Relaxed structures from a DFT study of interstitial H in amorphous In2O3

They can include metastable forms and reference structures, such as a clean host or a free molecule. Learned potentials proposed many of the starting structures, and made any amorphous part.

A periodic cell (HIn72O108, charge +1), relaxed in r2SCAN:
181
Lattice="13.4364 0 0 0 13.4364 0 0 0 13.4364" pbc="T T T"
O 12.672 12.019 0.077
O 2.005 3.74 0.157
O 2.757 11.469 0.243
O 11.135 4.087 0.276
In 7.367 9.67 0.342
O 12.418 1.688 0.361
O 8.44 2.155 0.374
O 6.424 7.68 0.475
In 2.226 9.214 0.472
In 6.88 3.574 0.63
O 0.14 9.409 0.747
O 1.895 7.113 0.754
In 13.382 3.631 0.855
O 11.163 7.176 0.856
O 8.048 5.364 1.085
O 9.342 13.031 1.056
O 5.626 10.684 1.241
In 13.265 7.145 1.316
O 10.793 10.495 1.341
In 2.655 13.165 1.443
O 6.648 0.477 1.658
In 3.719 3.919 1.671
In 10.412 5.383 1.739
O 4.509 5.861 1.915
In 10.004 8.623 1.872
In 12.804 10.955 2.009
O 8.183 10.291 2.233
In 8.658 1.248 2.329
O 3.246 1.846 2.261
O 5.738 3.276 2.296
In 6.534 6.518 2.265
O 0.957 0.216 2.45
In 12.384 0.965 2.486
O 2.952 8.883 2.467
In 6.646 12.066 2.598
O 13.405 2.861 2.777
O 1.964 4.753 2.769
O 12.397 5.767 2.804
O 10.573 1.93 2.856
In 2.811 6.664 2.909
In 9.819 11.697 2.867
O 4.266 12.789 2.922
O 8.58 7.565 2.995
In 4.716 9.723 2.97
In 5.195 1.411 3.139
O 11.763 12.49 3.054
O 0.766 7.708 3.298
O 9.665 4.76 3.455
O 11.302 9.102 3.56
O 8.38 12.963 3.623
In 1.676 1.834 3.687
O 5.777 8.062 3.668
O 0.618 11.079 3.707
O 7.883 2.251 4.01
In 0.235 4.586 4.096
In 7.63 9.172 4.131
O 6.842 5.612 4.17
In 1.606 9.381 4.245
O 6.141 10.801 4.151
In 12.379 7.458 4.405
In 10.216 3.123 4.585
In 8.884 6.204 4.786
O 3.523 10.249 4.777
O 9.156 10.575 4.762
O 5.94 0.241 4.907
O 0.143 0.95 4.917
O 4.721 2.713 4.892
In 6.75 3.695 5.021
O 3.471 6.184 4.99
In 4.508 12.087 5.007
In 13.239 12.377 5.168
O 1.648 3.275 5.279
In 7.964 0.607 5.411
H 8.851 11.249 5.423
O 12.08 3.748 5.535
In 5.556 6.745 5.478
O 10.741 6.823 5.548
O 0.063 6.07 5.604
In 11.057 9.976 5.597
O 7.84 7.866 5.775
O 12.963 9.18 5.802
O 11.295 12.059 5.768
O 8.78 4.277 5.896
O 9.804 1.538 6.014
In 3.487 4.219 6.034
O 2.032 8.625 6.177
O 3.449 13.379 6.307
In 13.379 2.346 6.48
O 5.573 4.827 6.481
In 5.042 1.303 6.58
In 3.93 9.402 6.783
O 8.422 12.508 6.755
O 6.963 2.27 6.879
In 1.515 6.742 6.919
O 5.126 11.15 6.943
In 11.68 5.639 7.054
O 5.005 7.743 7.214
O 0.384 11.896 7.185
In 10.494 13.312 7.236
O 10.091 9.855 7.416
In 9.059 2.921 7.508
In 0.717 9.851 7.482
O 12.245 1.084 7.725
O 4.112 2.775 7.737
In 8.896 8.218 7.66
O 2.624 5.252 7.818
In 6.946 11.593 7.925
O 0.948 2.824 8.248
O 2.717 10.438 8.245
In 3.58 12.327 8.151
In 5.993 3.863 8.309
O 10.747 4.067 8.29
O 13.338 6.099 8.342
O 7.808 6.589 8.317
O 10.55 6.949 8.333
O 5.47 13.313 8.541
O 7.117 9.526 8.651
O 9.726 1.347 8.844
O 1.91 7.985 8.783
In 13.309 13.086 8.938
O 2.039 0.046 9.069
In 2.726 2.064 9.108
O 8.046 3.965 9.068
In 6.174 7.54 9.053
O 12.889 9.471 9.091
O 11.092 12.297 9.119
In 10.985 10.213 9.285
In 0.838 4.501 9.447
In 9.364 5.632 9.358
O 5.186 5.426 9.48
In 3.3 6.382 9.531
In 11.543 2.5 9.59
O 7.962 11.994 9.723
In 0.131 7.652 9.954
O 4.398 8.135 10.049
O 9.451 9.019 10.116
O 5.937 2.688 10.189
In 2.862 9.536 10.248
In 9.483 13.3 10.278
O 12.931 1.159 10.429
In 5.766 0.54 10.519
O 2.662 3.585 10.588
O 12.631 4.028 10.624
In 7.764 10.129 10.644
O 1.502 6.102 10.682
O 3.755 11.421 10.666
O 3.719 1.051 10.847
In 8.024 2.942 10.894
O 0.433 12.098 10.945
O 6.913 7.28 11.089
O 10.088 2.993 11.204
In 2.382 12.851 11.191
O 7.815 0.878 11.278
In 5.08 4.348 11.33
O 9.709 6.069 11.448
O 12.202 7.266 11.448
O 1.202 9.072 11.435
O 11.273 10.267 11.649
In 10.447 8.239 11.797
O 10.658 0.152 12.026
In 11.675 5.265 11.954
O 3.981 6.02 11.98
O 6.226 9.827 11.976
O 7.096 4.415 12.126
In 5.167 7.805 12.141
In 13.282 10.428 12.142
In 13.019 0.288 12.296
In 2.929 2.348 12.337
O 5.686 12.944 12.372
O 3.705 9.201 12.531
O 8.42 11.308 12.551
In 2.002 5.702 12.665
In 7.953 6.438 12.678
In 4.676 11.127 12.689
O 1.8 0.627 12.871
In 10.435 2.143 13.074
O 4.707 3.233 13.132
In 10.448 11.723 13.094
In 7.599 13.306 13.165
O 13.372 5.468 13.312
O 8.998 8.373 13.287

A periodic cell (HIn72O108, charge +1), relaxed in HSE06:
181
Lattice="13.4364 0 0 0 13.4364 0 0 0 13.4364" pbc="T T T"
O 1.989 3.751 0.132
O 12.669 12.045 0.063
O 12.41 1.708 0.339
O 11.133 4.104 0.266
In 7.374 9.654 0.348
O 2.804 11.463 0.332
O 8.475 2.161 0.41
O 6.421 7.695 0.488
In 2.254 9.238 0.529
In 6.933 3.579 0.648
In 13.398 3.639 0.848
O 1.887 7.137 0.751
O 0.184 9.468 0.755
O 11.198 7.187 0.92
O 7.999 5.382 1.086
O 9.34 13.014 1.055
O 5.641 10.669 1.256
In 13.291 7.154 1.351
O 10.827 10.495 1.369
In 2.677 13.183 1.459
O 6.67 0.443 1.645
In 3.723 3.907 1.629
In 10.51 5.381 1.778
O 4.518 5.842 1.899
In 10.02 8.628 1.896
In 12.841 11.021 1.992
O 5.715 3.24 2.224
O 8.206 10.278 2.227
In 8.669 1.231 2.336
O 3.246 1.844 2.267
In 6.527 6.516 2.268
O 0.952 0.216 2.422
In 12.383 0.974 2.449
O 2.985 8.85 2.498
In 6.665 12.05 2.593
O 1.974 4.758 2.746
O 13.411 2.856 2.759
O 12.441 5.746 2.816
O 10.575 1.906 2.887
In 2.844 6.643 2.908
In 9.83 11.7 2.861
O 4.282 12.818 2.938
O 8.592 7.563 2.996
In 4.744 9.707 2.982
O 11.764 12.513 3.031
In 5.219 1.412 3.132
O 0.762 7.723 3.31
O 9.665 4.729 3.425
O 11.259 9.05 3.623
O 8.389 12.952 3.62
In 1.674 1.831 3.669
O 5.809 8.06 3.676
O 0.586 11.056 3.741
O 7.814 2.22 3.985
In 0.266 4.58 4.1
In 7.657 9.162 4.128
O 6.159 10.794 4.14
O 6.851 5.604 4.174
In 1.626 9.38 4.245
In 12.394 7.457 4.444
In 10.245 3.123 4.591
In 8.899 6.187 4.753
O 3.536 10.258 4.77
O 9.162 10.582 4.757
O 5.941 0.245 4.914
O 0.229 0.922 4.946
O 4.742 2.732 4.875
O 3.536 6.171 4.94
In 6.766 3.695 5.038
In 4.534 12.086 5.003
O 1.671 3.279 5.249
In 13.255 12.376 5.2
In 7.958 0.599 5.398
H 8.847 11.252 5.407
O 12.105 3.715 5.512
In 5.576 6.738 5.483
O 10.766 6.717 5.524
O 0.082 6.056 5.609
In 11.059 9.983 5.604
O 7.886 7.85 5.762
O 12.94 9.151 5.848
O 11.311 12.056 5.772
O 8.788 4.25 5.869
O 9.779 1.541 6.008
In 3.496 4.249 6.008
O 2.034 8.629 6.176
O 3.482 13.377 6.306
In 5.028 1.335 6.537
In 13.389 2.335 6.466
O 5.582 4.825 6.489
In 3.933 9.413 6.773
O 8.411 12.519 6.757
O 6.945 2.276 6.888
O 5.135 11.153 6.934
In 1.468 6.76 6.953
In 11.668 5.621 7.075
O 5.046 7.784 7.191
O 0.384 11.872 7.2
In 10.486 13.316 7.221
O 10.082 9.825 7.409
In 9.041 2.919 7.499
In 0.717 9.839 7.497
In 8.881 8.205 7.649
O 12.249 1.059 7.687
O 4.098 2.77 7.722
O 2.646 5.299 7.772
In 6.94 11.616 7.944
In 3.59 12.332 8.132
O 0.926 2.86 8.216
O 2.737 10.44 8.249
In 5.963 3.859 8.317
O 10.731 4.051 8.276
O 10.502 6.917 8.312
O 13.317 6.084 8.361
O 7.778 6.632 8.372
O 5.471 13.263 8.596
O 7.089 9.557 8.694
O 9.729 1.349 8.834
O 1.875 7.991 8.776
In 13.29 13.089 8.925
O 2.032 0.051 9.037
In 2.69 2.072 9.065
O 8.034 3.967 9.058
In 6.149 7.586 9.079
O 12.854 9.453 9.072
O 11.086 12.296 9.1
In 10.969 10.223 9.263
In 9.326 5.637 9.368
In 0.788 4.487 9.482
O 5.145 5.402 9.491
In 3.276 6.367 9.522
In 11.509 2.51 9.592
O 8.02 11.997 9.709
In 0.124 7.668 9.968
O 4.358 8.117 10.056
O 9.447 9.062 10.135
O 5.933 2.7 10.195
In 2.857 9.543 10.249
In 9.497 13.321 10.279
O 12.883 1.158 10.407
In 5.743 0.559 10.539
O 2.523 3.547 10.547
O 12.571 4.043 10.632
O 1.495 6.106 10.682
In 7.764 10.178 10.658
O 3.711 11.411 10.724
O 3.704 1.074 10.81
In 8.008 2.927 10.874
O 0.427 12.123 10.941
O 6.84 7.199 11.123
In 2.372 12.884 11.146
O 10.056 2.958 11.196
O 7.802 0.874 11.286
In 5.138 4.396 11.361
O 9.695 6.077 11.444
O 12.176 7.276 11.437
O 1.18 9.101 11.39
O 11.287 10.27 11.677
In 10.438 8.267 11.786
O 10.644 0.144 12.033
In 11.669 5.297 11.971
O 3.967 6.016 11.999
O 6.234 9.817 11.984
O 7.126 4.381 12.142
In 13.291 10.45 12.145
In 5.143 7.802 12.171
In 13.015 0.303 12.277
In 2.899 2.372 12.287
O 5.696 12.92 12.36
O 3.695 9.2 12.557
O 8.426 11.296 12.568
In 1.992 5.724 12.671
In 7.954 6.447 12.694
In 4.674 11.121 12.705
O 1.801 0.634 12.833
In 10.432 2.157 13.061
O 4.659 3.244 13.081
In 10.453 11.717 13.107
In 7.602 13.285 13.159
O 13.367 5.482 13.327
O 9.016 8.359 13.295

A periodic cell (HIn72O108, charge +1), relaxed in r2SCAN:
181
Lattice="13.4364 0 0 0 13.4364 0 0 0 13.4364" pbc="T T T"
O 11.117 4.047 0.147
O 12.653 11.982 0.122
O 1.987 3.789 0.231
O 2.744 11.476 0.261
O 12.418 1.696 0.397
O 8.485 2.158 0.395
In 7.334 9.67 0.369
O 6.403 7.664 0.479
In 2.276 9.199 0.515
In 6.874 3.527 0.619
O 11.071 6.981 0.605
O 0.207 9.402 0.625
O 1.886 7.112 0.84
In 13.331 3.811 1.027
O 8.032 5.328 1.067
O 9.349 13.013 1.087
O 5.565 10.684 1.248
O 10.729 10.43 1.341
In 13.191 7.201 1.39
In 2.661 13.142 1.507
In 10.346 5.28 1.631
O 6.676 0.478 1.699
In 3.721 3.883 1.706
In 10.075 8.499 1.81
O 4.521 5.831 1.977
In 12.755 10.741 2.019
O 8.065 10.391 2.201
In 8.699 1.223 2.346
O 3.248 1.799 2.305
O 5.753 3.247 2.308
In 6.541 6.51 2.267
In 12.42 0.914 2.427
O 12.55 5.412 2.488
O 3.033 8.904 2.467
O 0.996 0.152 2.593
In 6.655 12.053 2.619
O 12.002 8.555 2.721
O 0.004 2.774 2.846
O 10.613 1.877 2.897
O 2.053 4.651 2.903
In 2.815 6.609 2.946
O 8.599 7.539 2.919
In 9.837 11.66 2.894
In 4.801 9.718 3.012
O 11.828 12.419 3.042
O 4.31 12.75 2.976
In 5.194 1.389 3.164
O 9.741 4.781 3.436
O 0.938 7.579 3.444
O 5.85 8.061 3.685
O 0.589 10.978 3.705
O 8.415 12.925 3.679
In 1.685 1.814 3.774
O 7.944 2.272 4.025
In 0.237 4.57 4.121
In 7.753 9.204 4.096
O 6.866 5.627 4.181
In 1.746 9.382 4.166
O 9.734 9.972 4.185
O 6.218 10.803 4.226
In 12.488 7.63 4.52
In 10.23 3.125 4.565
In 8.924 6.239 4.739
O 3.601 10.22 4.818
O 5.965 0.27 4.94
O 4.719 2.726 4.905
In 6.747 3.709 5.011
In 13.147 12.363 5.048
O 0.169 0.925 5.059
O 3.425 6.244 5.102
In 4.581 12.07 5.071
In 7.998 0.613 5.403
O 1.626 3.268 5.371
O 10.805 6.85 5.439
In 5.578 6.78 5.492
O 12.067 3.772 5.574
O 0.058 6.083 5.605
O 11.161 12.208 5.7
O 7.893 7.907 5.764
O 12.729 9.333 5.794
In 10.862 10.17 5.849
O 8.807 4.344 5.859
In 3.48 4.223 6.049
O 9.812 1.604 6.071
O 1.887 8.731 6.172
O 3.491 13.373 6.335
In 13.333 2.354 6.539
O 5.56 4.856 6.478
In 5.053 1.328 6.604
In 3.854 9.408 6.842
O 6.949 2.354 6.882
In 1.585 6.759 6.864
In 11.685 5.662 7.008
O 5.11 11.135 7.029
O 8.333 12.739 6.972
O 4.982 7.769 7.222
O 0.173 11.98 7.174
In 10.465 13.342 7.261
In 0.627 9.964 7.429
In 9.061 3.047 7.476
O 9.85 10.046 7.586
In 8.827 8.258 7.693
O 4.079 2.784 7.756
O 12.072 1.218 7.899
O 2.587 5.233 7.858
In 6.941 11.573 7.989
O 10.496 6.969 8.221
O 2.627 10.509 8.231
In 3.597 12.36 8.204
H 8.35 0.692 8.285
In 5.979 3.89 8.309
O 10.753 4.075 8.326
O 13.334 6.159 8.302
O 7.773 6.596 8.315
O 0.825 2.83 8.356
O 5.484 13.336 8.596
O 9.066 1.187 8.744
O 1.973 7.985 8.718
O 7.083 9.514 8.696
O 12.791 9.489 8.984
In 13.273 13.134 8.994
O 2.009 0.077 9.069
In 2.682 2.101 9.139
O 8.044 4.011 9.071
In 6.149 7.537 9.072
O 11.045 12.391 9.165
In 0.872 4.607 9.433
In 9.363 5.683 9.354
In 10.934 10.28 9.396
O 5.171 5.437 9.497
In 3.301 6.416 9.543
In 11.757 2.626 9.631
O 7.991 11.959 9.78
In 0.145 7.717 9.876
O 4.399 8.168 10.059
O 9.431 8.988 10.149
O 5.922 2.693 10.177
In 2.863 9.573 10.218
In 9.456 13.311 10.4
O 13.003 1.194 10.524
In 5.713 0.561 10.581
O 2.66 3.626 10.618
O 12.663 4.179 10.647
O 3.749 11.467 10.643
O 1.518 6.182 10.693
In 7.75 10.1 10.691
O 3.669 1.093 10.88
In 8.005 2.924 10.854
O 10.081 2.647 11.015
O 0.418 12.117 10.96
O 6.907 7.301 11.1
In 2.362 12.878 11.211
O 7.763 0.876 11.348
In 5.048 4.334 11.342
O 12.179 7.357 11.336
O 1.158 9.117 11.282
O 9.697 6.034 11.428
O 11.264 10.286 11.647
In 10.43 8.241 11.836
In 11.728 5.414 12.01
O 3.989 6.029 12.009
O 6.195 9.837 12.007
O 10.69 0.102 12.07
O 7.095 4.381 12.113
In 13.291 10.432 12.144
In 5.152 7.821 12.152
In 13.039 0.274 12.379
In 2.852 2.383 12.387
O 5.644 12.957 12.425
O 3.655 9.213 12.483
O 8.411 11.316 12.566
In 2.001 5.746 12.694
In 7.94 6.422 12.667
In 4.644 11.137 12.708
O 1.795 0.62 12.925
In 10.46 2.109 13.019
O 4.69 3.216 13.143
In 10.442 11.702 13.139
In 7.575 13.28 13.211
O 13.405 5.55 13.278
O 8.955 8.385 13.285

A periodic cell (HIn72O108, charge +1), relaxed in HSE06:
181
Lattice="13.4364 0 0 0 13.4364 0 0 0 13.4364" pbc="T T T"
O 11.114 4.049 0.14
O 12.644 11.996 0.113
O 1.973 3.795 0.205
O 2.781 11.463 0.349
O 12.405 1.691 0.384
O 8.53 2.164 0.436
In 7.338 9.653 0.375
O 6.41 7.666 0.49
In 6.94 3.531 0.634
O 11.083 6.965 0.632
In 2.287 9.217 0.564
O 0.229 9.442 0.64
O 1.865 7.13 0.841
In 13.361 3.826 1.037
O 8.024 5.346 1.067
O 9.341 12.989 1.092
O 10.744 10.423 1.348
O 5.581 10.667 1.264
In 13.199 7.197 1.412
In 2.673 13.147 1.53
In 10.385 5.269 1.643
O 6.698 0.445 1.693
In 3.724 3.874 1.659
In 10.098 8.489 1.797
O 4.522 5.816 1.95
In 12.762 10.753 2.028
O 5.74 3.214 2.232
O 8.079 10.374 2.199
O 3.25 1.802 2.31
In 6.528 6.503 2.264
In 12.419 0.907 2.399
In 8.714 1.198 2.355
O 12.569 5.401 2.489
O 3.056 8.882 2.494
O 0.995 0.164 2.579
In 6.678 12.034 2.614
O 12.014 8.537 2.728
O 13.43 2.768 2.837
O 10.618 1.834 2.936
O 2.039 4.653 2.856
In 2.828 6.59 2.939
O 8.643 7.543 2.923
In 9.845 11.651 2.89
In 4.821 9.703 3.022
O 11.834 12.419 3.037
O 4.321 12.775 2.987
In 5.212 1.389 3.14
O 9.741 4.748 3.418
O 0.954 7.576 3.467
O 5.891 8.062 3.678
O 0.571 10.952 3.742
O 8.427 12.91 3.684
In 1.679 1.829 3.752
O 7.915 2.253 4.014
In 0.251 4.573 4.121
In 7.783 9.193 4.088
O 6.881 5.622 4.172
In 1.763 9.373 4.18
O 9.734 10.008 4.217
O 6.23 10.796 4.212
In 12.497 7.633 4.535
In 10.243 3.114 4.567
In 8.943 6.225 4.711
O 3.609 10.228 4.817
O 5.968 0.284 4.93
O 4.74 2.761 4.869
In 6.767 3.715 5.022
O 3.52 6.225 5.015
O 0.25 0.91 5.092
In 4.609 12.072 5.062
In 13.175 12.372 5.067
O 1.645 3.289 5.338
In 7.993 0.603 5.394
O 10.83 6.784 5.408
In 5.599 6.777 5.486
O 12.08 3.754 5.559
O 0.061 6.078 5.613
O 7.931 7.893 5.75
O 11.203 12.215 5.731
O 8.811 4.329 5.841
O 12.713 9.302 5.835
In 10.878 10.19 5.862
In 3.487 4.276 6.017
O 9.788 1.607 6.071
O 1.897 8.727 6.19
O 3.53 13.379 6.331
In 5.027 1.383 6.53
In 13.345 2.359 6.524
O 5.573 4.859 6.482
In 3.872 9.423 6.832
O 6.922 2.365 6.886
In 1.496 6.785 6.934
In 11.667 5.646 7.01
O 5.125 11.148 7.009
O 8.321 12.767 6.989
O 5.019 7.804 7.199
O 0.199 11.963 7.187
In 10.464 13.36 7.254
In 9.035 3.05 7.468
In 0.635 9.956 7.453
O 9.861 10.017 7.584
O 4.064 2.788 7.732
In 8.814 8.258 7.68
O 2.598 5.287 7.814
O 12.077 1.221 7.881
In 6.925 11.609 8.026
O 10.452 6.937 8.189
O 2.662 10.507 8.241
In 3.607 12.367 8.179
H 8.374 0.673 8.261
O 0.817 2.864 8.319
In 5.947 3.888 8.313
O 10.732 4.06 8.309
O 13.303 6.145 8.328
O 7.75 6.648 8.368
O 9.056 1.196 8.739
O 1.925 7.997 8.739
O 7.058 9.552 8.737
O 5.481 13.261 8.68
O 2.008 0.082 9.039
O 12.768 9.482 8.979
In 13.261 13.138 8.983
In 2.658 2.109 9.097
O 8.029 4.02 9.061
In 6.125 7.582 9.095
O 11.044 12.401 9.149
In 9.334 5.689 9.354
In 10.924 10.299 9.391
In 0.83 4.593 9.472
O 5.13 5.415 9.506
In 3.276 6.404 9.539
In 11.728 2.624 9.614
O 8.054 11.966 9.777
In 0.129 7.731 9.904
O 4.359 8.152 10.066
O 5.919 2.705 10.182
O 9.421 9.029 10.164
In 2.852 9.578 10.232
In 9.466 13.347 10.4
O 12.959 1.186 10.506
In 5.692 0.58 10.614
O 2.529 3.593 10.575
O 12.601 4.182 10.639
O 1.509 6.182 10.697
In 7.751 10.149 10.707
O 3.702 11.447 10.718
O 3.656 1.115 10.847
In 7.994 2.909 10.827
O 10.059 2.605 11
O 0.414 12.136 10.958
O 6.83 7.211 11.129
In 2.352 12.908 11.169
O 12.154 7.351 11.335
O 1.138 9.146 11.271
O 7.749 0.878 11.367
In 5.106 4.377 11.37
O 9.684 6.044 11.418
O 11.275 10.288 11.653
In 10.421 8.26 11.813
In 11.717 5.423 12.023
O 3.972 6.022 12.025
O 6.202 9.821 12.015
O 10.669 0.094 12.078
O 7.128 4.344 12.131
In 5.131 7.813 12.18
In 13.295 10.457 12.155
In 2.822 2.405 12.338
In 13.039 0.281 12.367
O 5.652 12.93 12.423
O 3.651 9.201 12.523
O 8.411 11.301 12.586
In 1.99 5.764 12.702
In 7.947 6.431 12.675
In 4.638 11.125 12.729
O 1.794 0.625 12.886
In 10.463 2.115 13.004
O 4.642 3.225 13.091
In 10.444 11.697 13.144
In 7.577 13.254 13.209
O 13.399 5.552 13.28
O 8.968 8.374 13.276

A periodic cell (HIn72O108, charge +1), relaxed in r2SCAN:
181
Lattice="13.4364 0 0 0 13.4364 0 0 0 13.4364" pbc="T T T"
O 12.612 12.018 0.104
O 11.062 4.033 0.213
O 1.984 3.754 0.289
In 2.175 8.994 0.341
In 7.382 9.687 0.337
O 12.354 1.683 0.428
O 8.423 2.135 0.438
O 6.429 7.681 0.443
In 6.869 3.569 0.589
O 11.065 6.958 0.64
O 0.184 9.439 0.61
O 1.783 6.997 0.814
In 13.243 3.748 1.014
O 8.031 5.356 1.054
O 9.331 13.027 1.111
O 5.638 10.689 1.153
In 13.137 7.117 1.388
O 10.716 10.454 1.356
In 2.778 13.124 1.521
In 10.255 5.29 1.639
O 6.608 0.474 1.717
In 3.728 3.925 1.669
In 10.116 8.508 1.797
O 4.484 5.929 1.889
In 12.76 10.752 2.028
In 6.495 6.556 2.236
O 8.024 10.415 2.233
O 5.724 3.437 2.263
O 2.923 8.947 2.339
In 8.696 1.223 2.389
O 3.45 1.605 2.409
O 1.074 0.132 2.533
In 12.457 0.892 2.453
O 12.561 5.357 2.506
In 6.61 12.05 2.624
O 12.037 8.544 2.718
O 0.056 2.741 2.836
In 4.662 9.838 2.837
O 8.655 7.499 2.891
In 9.822 11.682 2.906
O 10.608 1.844 2.962
O 2.15 4.606 2.963
In 2.822 6.605 2.961
O 4.32 12.124 2.972
O 11.835 12.415 3.053
In 5.448 1.603 3.239
O 9.668 4.679 3.423
O 0.955 7.539 3.461
O 5.85 8.255 3.576
In 1.76 1.788 3.745
O 8.369 12.931 3.705
O 0.575 10.952 3.752
O 7.575 2.183 3.938
In 7.802 9.142 4.042
In 0.29 4.547 4.12
In 1.76 9.355 4.149
O 6.834 5.692 4.156
O 9.758 9.971 4.175
In 12.49 7.622 4.53
In 10.368 3.143 4.609
O 6.535 10.914 4.561
In 8.922 6.198 4.718
O 3.69 10.088 4.806
O 5.842 0.209 4.913
O 0.222 0.904 4.983
O 4.75 2.79 4.953
O 3.523 6.282 5.045
In 6.772 3.788 5.092
H 7.16 11.474 5.054
In 4.437 12.048 5.125
In 13.155 12.361 5.096
O 1.685 3.246 5.349
In 7.902 0.65 5.443
O 10.814 6.75 5.38
In 5.612 6.858 5.487
O 12.155 3.742 5.577
O 0.065 6.069 5.602
O 7.865 7.868 5.733
O 11.16 12.25 5.722
O 8.79 4.296 5.844
O 12.673 9.281 5.854
In 10.851 10.225 5.859
O 9.741 1.61 5.987
In 3.505 4.281 6.045
O 1.867 8.724 6.175
O 3.407 13.379 6.375
In 0.019 2.308 6.519
O 5.593 4.918 6.512
In 4.999 1.321 6.618
O 8.313 12.619 6.835
O 6.94 2.306 6.867
In 1.517 6.778 6.911
In 3.833 9.391 6.87
In 11.673 5.657 7.009
O 5.042 11.155 7.055
O 4.99 7.784 7.235
O 0.204 11.944 7.173
In 10.432 13.412 7.276
In 0.599 9.932 7.449
In 9.017 2.97 7.497
O 9.845 10.032 7.586
In 8.794 8.274 7.681
O 12.201 1.167 7.768
O 4.097 2.81 7.772
O 2.601 5.275 7.817
In 6.898 11.629 7.987
O 10.48 7.001 8.186
O 2.589 10.488 8.232
O 0.965 2.818 8.308
In 5.953 3.911 8.328
O 10.697 4.125 8.255
O 13.311 6.148 8.308
O 7.75 6.614 8.307
In 3.555 12.35 8.285
O 5.448 13.382 8.562
O 7.07 9.544 8.679
O 9.66 1.386 8.833
O 1.926 7.988 8.759
O 8.009 4.016 9.043
In 13.284 13.138 8.98
O 2 0.083 9.133
In 6.129 7.556 9.082
O 12.825 9.485 9.071
O 11.051 12.343 9.139
In 2.738 2.079 9.182
In 9.354 5.683 9.304
In 0.803 4.54 9.41
In 10.942 10.264 9.386
O 5.143 5.459 9.507
In 11.508 2.531 9.565
In 3.266 6.403 9.554
O 7.918 12.026 9.777
In 0.124 7.679 9.924
O 4.359 8.168 10.066
O 9.426 8.992 10.142
O 5.908 2.727 10.187
In 2.833 9.582 10.211
In 9.443 13.345 10.293
In 5.754 0.594 10.546
O 12.819 1.162 10.468
O 12.571 4.078 10.536
O 2.693 3.637 10.648
O 3.762 11.467 10.561
O 1.468 6.112 10.665
In 7.771 10.142 10.654
O 3.701 1.062 10.922
In 8 2.994 10.862
O 0.434 12.118 10.967
O 6.875 7.281 11.084
O 10.054 2.984 11.179
O 7.802 0.941 11.303
In 5.003 4.354 11.343
O 9.668 6.062 11.393
O 12.166 7.258 11.358
O 1.202 9.078 11.409
In 2.389 12.843 11.358
O 11.256 10.263 11.654
In 10.441 8.212 11.808
In 11.638 5.266 11.94
O 3.924 6.052 12.01
O 6.23 9.816 11.956
O 10.588 0.146 12.054
O 7.051 4.435 12.11
In 5.143 7.82 12.143
In 13.273 10.464 12.128
In 12.993 0.317 12.34
In 2.848 2.381 12.388
O 5.73 12.978 12.372
O 3.706 9.263 12.531
In 7.935 6.446 12.648
In 4.735 11.161 12.616
O 8.416 11.327 12.567
In 1.934 5.635 12.655
O 1.644 0.754 12.854
In 10.402 2.11 13.045
O 4.677 3.228 13.144
In 10.44 11.723 13.126
O 13.335 5.426 13.208
In 7.615 13.337 13.192
O 8.988 8.39 13.282
O 2.861 11.793 13.402
